Relaxed crystal structures

Ba2ZnN2 (I4/mmm), relaxed in r2SCANh:
{"group": "I4/mmm", "cell": {"a": 4.166, "c": 12.927}, "sites": [["Ba", "4e", 0, 0, 0.3439], ["Zn", "2a", 0, 0, 0], ["N", "4e", 0, 0, 0.1405]]}

ZnGeN2 (Pna21), relaxed in PBEsol:
{"group": "Pna2_1", "cell": {"a": 5.446, "b": 6.409, "c": 5.187}, "sites": [["Zn", "4a", 0.084, 0.1246, 0], ["Ge", "4a", 0.0772, 0.6254, 0.0003], ["N", "4a", 0.0673, 0.6114, 0.3602], ["N", "4a", 0.0967, 0.1389, 0.3909]]}
